Relaxed surfaces of Pd2Sn (Pnma)

Miller indices refer to the conventional cell with roughly a = 5.7 Å, b = 4.3 Å, c = 8.1 Å. A slab's termination, or an adsorbate's site, needn't be the most stable one. Unless it was free, the lattice is the bulk crystal's, which may come from another functional.

A (100) slab (16 Pd and 8 Sn atoms), relaxed in r2SCAN:
24
Lattice="4.3354 0 0 0 8.16 0 0 0 25.1365" pbc="T T F"
Pd 1.084 5.644 7.421
Sn 1.084 3.08 7.998
Sn 3.252 7.081 8.052
Pd 1.084 0.412 8.152
Pd 3.252 4.489 8.842
Pd 3.252 1.709 9.374
Pd 1.084 6.441 10.085
Pd 1.084 3.554 10.677
Sn 1.084 0.869 10.839
Sn 3.252 5.035 11.408
Pd 3.252 7.67 11.661
Pd 3.252 2.414 12.207
Pd 1.084 5.746 12.93
Pd 1.084 0.49 13.475
Sn 1.084 3.125 13.729
Sn 3.252 7.291 14.297
Pd 3.252 4.606 14.459
Pd 3.252 1.719 15.051
Pd 1.084 6.451 15.762
Pd 1.084 3.671 16.294
Pd 3.252 7.748 16.984
Sn 1.084 1.079 17.085
Sn 3.252 5.08 17.139
Pd 3.252 2.516 17.716

A (210) slab (40 Pd and 20 Sn atoms), relaxed in r2SCAN:
60
Lattice="8.16 0 0 0 10.3769 0 0 0 24.5694" pbc="T T F"
Sn 3.14 1.339 7.066
Sn 0.94 6.528 7.066
Pd 0.506 1.11 7.441
Pd 1.705 3.905 7.351
Pd 3.574 6.299 7.441
Pd 2.375 9.094 7.351
Sn 7.229 3.357 7.675
Sn 5.011 8.545 7.675
Pd 5.769 0.808 7.891
Pd 4.573 3.478 7.865
Pd 6.471 5.996 7.891
Pd 7.667 8.667 7.865
Pd 2.38 2.275 9.586
Sn 3.12 4.92 9.591
Pd 1.7 7.463 9.586
Sn 0.96 10.109 9.591
Pd 0.413 4.779 9.693
Pd 3.667 9.968 9.693
Pd 7.634 2.001 10.044
Pd 4.606 7.19 10.044
Sn 4.979 1.875 10.23
Sn 7.261 7.064 10.23
Pd 5.757 4.513 10.286
Pd 6.483 9.701 10.286
Sn 0.888 3.357 11.889
Sn 3.192 8.545 11.889
Pd 1.703 0.763 11.98
Pd 2.377 5.951 11.98
Pd 3.56 3.235 12.105
Pd 0.52 8.423 12.105
Pd 4.6 0.388 12.464
Pd 7.64 5.576 12.464
Pd 6.457 2.86 12.59
Pd 5.783 8.049 12.59
Sn 7.272 0.266 12.68
Sn 4.968 5.454 12.68
Sn 3.181 1.747 14.339
Pd 1.677 4.298 14.283
Sn 0.899 6.936 14.339
Pd 2.403 9.487 14.283
Pd 0.526 1.621 14.525
Pd 3.554 6.81 14.525
Pd 4.493 4.032 14.876
Pd 7.747 9.22 14.876
Pd 5.78 1.348 14.984
Sn 7.2 3.891 14.978
Pd 6.46 6.536 14.984
Sn 5.04 9.079 14.978
Pd 3.587 0.144 16.704
Pd 2.391 2.815 16.678
Pd 0.493 5.333 16.704
Pd 1.689 8.003 16.678
Sn 0.931 0.266 16.894
Sn 3.149 5.454 16.894
Pd 7.654 2.512 17.128
Pd 4.586 7.701 17.128
Pd 5.785 4.906 17.218
Pd 6.455 10.094 17.218
Sn 5.02 2.283 17.503
Sn 7.22 7.472 17.503

A (013) slab (40 Pd and 20 Sn atoms), relaxed in r2SCAN:
60
Lattice="5.7006 0 0 0 15.3541 0 0 0 24.0793" pbc="T T F"
Sn 1.133 2.115 7.175
Sn 1.718 9.792 7.175
Pd 1.916 4.692 7.407
Sn 4.588 5.041 7.435
Pd 0.324 7.308 7.429
Pd 0.934 12.369 7.407
Sn 3.963 12.718 7.435
Pd 2.526 14.985 7.429
Pd 3.83 2.425 7.602
Pd 4.721 10.102 7.602
Pd 3.218 7.596 7.737
Pd 5.333 15.273 7.737
Pd 0.247 3.648 9.451
Sn 1.716 6.272 9.526
Pd 2.603 11.325 9.451
Sn 1.134 13.949 9.526
Pd 1.906 1.221 9.656
Pd 0.944 8.898 9.656
Sn 4.578 1.361 9.906
Pd 4.734 6.421 9.882
Sn 3.972 9.038 9.906
Pd 3.817 14.098 9.882
Pd 3.137 3.974 10.024
Pd 5.414 11.651 10.024
Pd 2.549 7.661 11.774
Pd 0.301 15.338 11.774
Sn 1.689 2.636 11.878
Pd 0.969 5.211 11.875
Sn 1.162 10.313 11.878
Pd 1.881 12.888 11.875
Pd 4.732 2.798 12.205
Sn 4.012 5.373 12.202
Pd 3.819 10.475 12.205
Sn 4.539 13.05 12.202
Pd 3.151 0.348 12.306
Pd 5.4 8.025 12.306
Pd 2.563 4.036 14.055
Pd 0.287 11.713 14.055
Pd 0.967 1.588 14.197
Sn 1.122 6.648 14.174
Pd 1.883 9.265 14.197
Sn 1.728 14.325 14.174
Pd 3.795 6.788 14.423
Pd 4.756 14.465 14.423
Sn 3.985 1.738 14.553
Pd 5.454 4.361 14.629
Sn 4.566 9.415 14.553
Pd 3.097 12.038 14.629
Pd 2.483 0.413 16.343
Pd 0.368 8.09 16.343
Pd 1.87 5.584 16.477
Pd 0.98 13.261 16.477
Sn 1.113 2.968 16.644
Sn 1.738 10.645 16.644
Pd 5.376 0.702 16.651
Pd 3.785 3.317 16.672
Pd 3.175 8.379 16.651
Pd 4.766 10.994 16.672
Sn 4.568 5.894 16.904
Sn 3.983 13.572 16.904

A (101) slab (24 Pd and 12 Sn atoms), relaxed in r2SCAN:
36
Lattice="4.3354 0 0 0 9.954 0 0 0 27.4292" pbc="T T F"
Sn 1.084 8.011 7.236
Sn 1.084 1.581 7.74
Pd 3.252 9.943 7.667
Pd 3.252 3.048 7.928
Pd 1.084 5.444 8.088
Pd 3.252 7.375 8.682
Pd 1.084 9.382 9.592
Sn 3.252 4.961 9.716
Pd 1.084 3.277 9.915
Pd 3.252 1.238 10.179
Pd 1.084 6.565 10.71
Sn 3.252 8.587 11.007
Sn 1.084 1.427 11.791
Pd 3.252 3.49 11.995
Pd 3.252 6.489 12.659
Pd 1.084 8.765 12.654
Sn 1.084 4.88 12.825
Pd 3.252 0.713 13.217
Pd 1.084 2.551 14.212
Sn 3.252 8.339 14.604
Pd 3.252 4.454 14.775
Pd 1.084 6.73 14.771
Pd 1.084 9.728 15.434
Sn 3.252 1.838 15.638
Sn 1.084 4.632 16.422
Pd 3.252 6.653 16.72
Pd 1.084 2.027 17.25
Pd 3.252 9.942 17.514
Sn 1.084 8.257 17.713
Pd 3.252 3.836 17.838
Pd 1.084 5.843 18.747
Pd 3.252 7.775 19.341
Pd 1.084 0.216 19.501
Sn 3.252 1.683 19.689
Pd 1.084 3.275 19.763
Sn 3.252 5.208 20.193
